Relaxed crystal structures

Cd2TiO4 (P4322), relaxed in HSE06:
{"group": "P4_322", "cell": {"a": 6.432, "c": 8.795}, "sites": [["Cd", "4a", 0, 0.2625, 0], ["Cd", "4c", 0.2493, 0.2493, 0.625], ["Ti", "4b", 0.5, 0.2563, 0], ["O", "8d", 0.0532, 0.2836, 0.262], ["O", "8d", 0.283, 0.484, 0.0272]]}

Cd2ZrO4 (P4322), relaxed in HSE06:
{"group": "P4_322", "cell": {"a": 6.595, "c": 9.157}, "sites": [["Cd", "4a", 0, 0.2432, 0], ["Cd", "4c", 0.2532, 0.2532, 0.625], ["Zr", "4b", 0.5, 0.2445, 0], ["O", "8d", 0.0317, 0.2721, 0.2522], ["O", "8d", 0.2731, 0.4794, 0.0214]]}

Hg2TiO4 (P4322), relaxed in HSE06:
{"group": "P4_322", "cell": {"a": 6.548, "c": 8.908}, "sites": [["Hg", "4a", 0, 0.2617, 0], ["Hg", "4c", 0.244, 0.244, 0.625], ["Ti", "4b", 0.5, 0.2653, 0], ["O", "8d", 0.0612, 0.2888, 0.2676], ["O", "8d", 0.2896, 0.4838, 0.0289]]}

Zn2ZrO4 (P4322), relaxed in HSE06:
{"group": "P4_322", "cell": {"a": 6.199, "c": 8.646}, "sites": [["Zn", "4a", 0, 0.2216, 0], ["Zn", "4c", 0.2561, 0.2561, 0.625], ["Zr", "4b", 0.5, 0.227, 0], ["O", "8d", 0.0071, 0.2539, 0.2425], ["O", "8d", 0.2593, 0.4782, 0.0099]]}

Cd2GeO4 (P4322), relaxed in HSE06:
{"group": "P4_322", "cell": {"a": 6.384, "c": 8.588}, "sites": [["Cd", "4a", 0, 0.2654, 0], ["Cd", "4c", 0.2451, 0.2451, 0.625], ["Ge", "4b", 0.5, 0.2659, 0], ["O", "8d", 0.0625, 0.288, 0.2646], ["O", "8d", 0.2882, 0.4824, 0.0273]]}
